Relaxed structures from a DFT study of pyridine adsorbed on amorphous HfO2 with 6.7 F per nm²

They can include metastable forms and reference structures, such as a clean host or a free molecule. Learned potentials proposed many of the starting structures, and made any amorphous part.

A slab (C5F8H11Hf28NO55), relaxed in r2SCAN+rVV10 with the first 49 atoms held:
108
Lattice="11.0452 0 0 -0.3012 10.8186 0 0 0 34" pbc="T T F"
H 3.936 6.808 5
O 4.146 7.473 5.655
H 0.503 1.544 6.021
H 2.618 3.776 6.006
O 1.034 0.885 6.479
O 1.971 3.436 6.627
H 6.892 8.544 6.691
O 1.544 9.102 6.869
O 9.528 8.735 7.066
Hf 3.057 7.979 7.209
H 4.377 10.627 7.22
O 2.018 6.307 7.3
O 4.565 9.685 7.311
O 6.901 8.257 7.61
Hf -0.088 9.996 7.559
O 10.165 4.413 7.75
Hf 2.333 1.742 7.914
O 4.261 1.958 7.916
Hf 1.026 4.792 7.981
H 6.879 6.044 7.958
O 9.872 0.572 8.287
O 6.962 5.309 8.578
O 7.571 2.533 8.751
Hf 8.725 8.243 8.782
O 1.72 0.124 8.932
Hf 5.617 9.168 9.042
O 1.548 3.061 9.13
Hf 8.717 4.309 9.109
O 3.958 7.954 9.117
Hf 5.618 2.347 9.356
O 9.403 6.454 9.389
O 10.53 9.066 9.431
O 5.564 0.263 9.567
Hf 8.797 1.012 9.78
O 7.66 9.826 9.836
O 0.983 5.385 9.872
O 5.046 4.194 9.951
O 6.887 7.56 9.973
O 9.74 2.813 10.215
Hf 6.206 5.764 10.69
O 1.466 8.172 10.661
Hf 0.733 10.249 10.7
Hf -0.152 6.857 10.828
Hf 0.517 3.438 10.92
O 7.726 4.499 10.956
O 4.279 2.079 11.061
O 6.846 1.814 11.203
Hf 3.387 7.977 11.179
O 5.192 9.052 11.168
O 9.976 0.178 11.236
O 0.989 1.503 11.358
O 4.175 6.145 11.358
O 10.298 5.039 11.616
O 2.768 10.183 11.587
Hf 5.196 0.323 11.658
Hf 4.033 3.956 11.813
O 9.396 8.114 11.815
Hf 7.372 8.724 11.775
O 2.045 4.1 12.197
O 6.849 6.84 12.388
Hf 7.39 3.197 12.589
O 5.771 4.412 12.649
O 6.696 10.458 12.609
O 0.414 9.881 12.726
O 0.398 6.849 12.936
Hf 10.733 1.052 12.974
O 8.8 1.787 13.248
O 2.973 8.084 13.241
O -0.044 3.134 13.264
O 4.418 0.158 13.535
O 3.796 2.746 13.551
Hf 10.301 5.114 13.604
Hf 2.221 10.106 13.738
O 8.312 4.72 13.754
Hf 10.109 8.581 13.755
O 7.875 8.599 13.942
O 1.522 1.168 14.038
O 6.425 1.979 14.023
Hf 1.913 3.292 14.13
Hf 7.485 6.587 14.239
Hf 7.813 0.36 14.29
O 9.495 10.485 14.278
O 3.309 5.166 14.402
Hf 1.899 6.858 14.407
O 9.49 6.785 14.64
F 5.473 7.106 14.779
Hf 4.625 1.595 14.926
O 0.852 5.018 14.855
O 0.94 8.601 14.874
F 3.332 0.001 15.639
F 6.246 0.202 15.698
F 5.198 3.52 15.833
Hf 4.62 5.503 15.795
F 2.863 2.618 15.884
F 6.774 5.554 15.941
H 7.426 3.062 16.043
N 8.872 1.585 16.145
F 3.165 7.061 16.067
H 10.447 0.267 16.372
C 8.411 2.817 16.42
C 10.094 1.261 16.607
C 9.152 3.761 17.113
C 10.899 2.148 17.301
H 8.727 4.741 17.286
C 10.428 3.431 17.547
H 0.841 1.835 17.615
F 4.207 5.288 17.64
H 0 4.157 18.061

A slab (C5F8H11Hf28NO55), relaxed in r2SCAN+rVV10 with the first 49 atoms held:
108
Lattice="11.0452 0 0 -0.3012 10.8186 0 0 0 34" pbc="T T F"
H 3.936 6.808 5
O 4.146 7.473 5.655
H 0.503 1.544 6.021
H 2.618 3.776 6.006
O 1.034 0.885 6.479
O 1.971 3.436 6.627
H 6.892 8.544 6.691
O 1.544 9.102 6.869
O 9.528 8.735 7.066
Hf 3.057 7.979 7.209
H 4.377 10.627 7.22
O 2.018 6.307 7.3
O 4.565 9.685 7.311
O 6.901 8.257 7.61
Hf -0.088 9.996 7.559
O 10.165 4.413 7.75
Hf 2.333 1.742 7.914
O 4.261 1.958 7.916
Hf 1.026 4.792 7.981
H 6.879 6.044 7.958
O 9.872 0.572 8.287
O 6.962 5.309 8.578
O 7.571 2.533 8.751
Hf 8.725 8.243 8.782
O 1.72 0.124 8.932
Hf 5.617 9.168 9.042
O 1.548 3.061 9.13
Hf 8.717 4.309 9.109
O 3.958 7.954 9.117
Hf 5.618 2.347 9.356
O 9.403 6.454 9.389
O 10.53 9.066 9.431
O 5.564 0.263 9.567
Hf 8.797 1.012 9.78
O 7.66 9.826 9.836
O 0.983 5.385 9.872
O 5.046 4.194 9.951
O 6.887 7.56 9.973
O 9.74 2.813 10.215
Hf 6.206 5.764 10.69
O 1.466 8.172 10.661
Hf 0.733 10.249 10.7
Hf -0.152 6.857 10.828
Hf 0.517 3.438 10.92
O 7.726 4.499 10.956
O 4.279 2.079 11.061
O 6.846 1.814 11.203
Hf 3.387 7.977 11.179
O 5.192 9.052 11.168
O 9.976 0.178 11.236
O 0.989 1.503 11.358
O 4.175 6.145 11.358
O 10.299 5.039 11.617
O 2.769 10.183 11.586
Hf 5.195 0.323 11.658
Hf 4.033 3.956 11.813
O 9.396 8.114 11.816
Hf 7.372 8.724 11.775
O 2.045 4.099 12.197
O 6.848 6.841 12.387
Hf 7.39 3.196 12.588
O 5.772 4.412 12.649
O 6.696 10.458 12.608
O 0.414 9.881 12.727
O 0.399 6.849 12.937
Hf 10.733 1.052 12.974
O 8.8 1.787 13.25
O 2.973 8.084 13.241
O -0.044 3.134 13.266
O 4.419 0.158 13.536
O 3.797 2.746 13.552
Hf 10.302 5.114 13.605
Hf 2.222 10.106 13.738
O 8.312 4.721 13.753
Hf 10.109 8.581 13.755
O 7.876 8.601 13.942
O 1.523 1.168 14.037
O 6.425 1.978 14.022
Hf 1.914 3.292 14.13
Hf 7.485 6.587 14.238
Hf 7.812 0.357 14.29
O 9.496 10.485 14.278
O 3.31 5.165 14.402
Hf 1.9 6.858 14.407
O 9.49 6.786 14.641
F 5.474 7.107 14.781
Hf 4.626 1.595 14.926
O 0.854 5.019 14.855
O 0.941 8.601 14.874
F 3.333 0.002 15.639
F 6.246 0.201 15.697
F 5.199 3.519 15.835
Hf 4.621 5.502 15.796
F 2.863 2.618 15.884
F 6.776 5.55 15.939
H 7.453 3.08 16.017
N 8.871 1.58 16.145
F 3.166 7.06 16.067
H 10.42 0.236 16.394
C 8.433 2.825 16.398
C 10.086 1.241 16.613
C 9.193 3.768 17.072
H 8.788 4.758 17.227
C 10.909 2.124 17.291
C 10.463 3.42 17.512
H 0.846 1.799 17.61
F 4.21 5.288 17.64
H 0.05 4.144 18.011

A slab (C5F8H11Hf28NO55), relaxed in r2SCAN+rVV10 with the first 49 atoms held:
108
Lattice="11.0452 0 0 -0.3012 10.8186 0 0 0 34" pbc="T T F"
H 3.936 6.808 5
O 4.146 7.473 5.655
H 0.503 1.544 6.021
H 2.618 3.776 6.006
O 1.034 0.885 6.479
O 1.971 3.436 6.627
H 6.892 8.544 6.691
O 1.544 9.102 6.869
O 9.528 8.735 7.066
Hf 3.057 7.979 7.209
H 4.377 10.627 7.22
O 2.018 6.307 7.3
O 4.565 9.685 7.311
O 6.901 8.257 7.61
Hf -0.088 9.996 7.559
O 10.165 4.413 7.75
Hf 2.333 1.742 7.914
O 4.261 1.958 7.916
Hf 1.026 4.792 7.981
H 6.879 6.044 7.958
O 9.872 0.572 8.287
O 6.962 5.309 8.578
O 7.571 2.533 8.751
Hf 8.725 8.243 8.782
O 1.72 0.124 8.932
Hf 5.617 9.168 9.042
O 1.548 3.061 9.13
Hf 8.717 4.309 9.109
O 3.958 7.954 9.117
Hf 5.618 2.347 9.356
O 9.403 6.454 9.389
O 10.53 9.066 9.431
O 5.564 0.263 9.567
Hf 8.797 1.012 9.78
O 7.66 9.826 9.836
O 0.983 5.385 9.872
O 5.046 4.194 9.951
O 6.887 7.56 9.973
O 9.74 2.813 10.215
Hf 6.206 5.764 10.69
O 1.466 8.172 10.661
Hf 0.733 10.249 10.7
Hf -0.152 6.857 10.828
Hf 0.517 3.438 10.92
O 7.726 4.499 10.956
O 4.279 2.079 11.061
O 6.846 1.814 11.203
Hf 3.387 7.977 11.179
O 5.192 9.052 11.168
O 9.955 0.185 11.264
O 0.986 1.502 11.348
O 4.186 6.15 11.363
O 10.29 5.048 11.609
O 2.788 10.204 11.585
Hf 5.145 0.306 11.659
Hf 7.387 8.713 11.733
Hf 4.026 3.963 11.801
O 9.414 8.123 11.801
O 2.04 4.129 12.176
O 6.865 6.84 12.389
O 6.681 10.444 12.517
Hf 7.377 3.162 12.627
O 5.77 4.375 12.651
O 0.433 9.905 12.721
O 0.397 6.866 12.93
Hf 10.748 1.079 12.989
O -0.043 3.162 13.238
O 2.963 8.109 13.233
O 8.817 1.795 13.326
O 3.768 2.782 13.535
O 4.452 0.148 13.587
Hf 10.284 5.135 13.59
O 8.295 4.743 13.768
Hf 10.141 8.619 13.75
Hf 2.231 10.128 13.756
O 7.905 8.682 13.89
O 1.537 1.208 14.028
O 6.447 1.845 14.141
Hf 1.903 3.338 14.116
Hf 7.864 0.178 14.183
Hf 7.506 6.628 14.244
O 9.578 10.522 14.342
O 3.287 5.253 14.366
Hf 1.885 6.877 14.397
O 9.493 6.83 14.62
F 5.48 7.197 14.712
O 0.826 5.042 14.847
Hf 4.601 1.673 14.941
O 0.948 8.637 14.867
F 3.291 0.028 15.638
F 5.227 3.71 15.568
Hf 4.621 5.617 15.747
F 2.834 2.733 15.878
F 6.76 10.666 15.927
F 6.782 5.701 15.965
F 3.15 7.131 16.063
H 6.967 2.463 16.872
N 5.138 1.576 17.216
C 6.304 2.085 17.64
F 4.264 5.309 17.594
H 3.343 0.713 17.733
C 4.27 1.11 18.125
C 6.647 2.141 18.977
H 7.599 2.563 19.268
C 4.54 1.134 19.482
C 5.748 1.658 19.917
H 3.807 0.749 20.178
H 5.984 1.693 20.973
